Relaxed crystal structures

CrN (Pmmn), relaxed in PBEsol:
{"group": "Pmmn", "origin": 2, "cell": {"a": 2.965, "b": 4.014, "c": 2.811}, "sites": [["Cr", "2a", 0.25, 0.25, 0.1985], ["N", "2b", 0.25, 0.75, 0.2891]]}

LiCr2N3 (Imm2), relaxed in PBEsol:
{"group": "Imm2", "cell": {"a": 9.34, "b": 3.053, "c": 4.396}, "sites": [["Li", "2a", 0, 0, 0], ["Cr", "4c", 0.3299, 0, -0.0196], ["N", "2b", 0, 0.5, 0.315], ["N", "4c", 0.1813, 0, 0.7101]]}

BeCr2N3 (Cmc21), relaxed in PBEsol:
{"group": "Cmc2_1", "cell": {"a": 9.459, "b": 5.411, "c": 4.037}, "sites": [["Be", "4a", 0, 0.3517, 0], ["Cr", "8b", 0.1682, 0.8389, -0.0629], ["N", "8b", 0.1533, 0.8144, 0.429], ["N", "4a", 0, 0.3409, 0.4251]]}
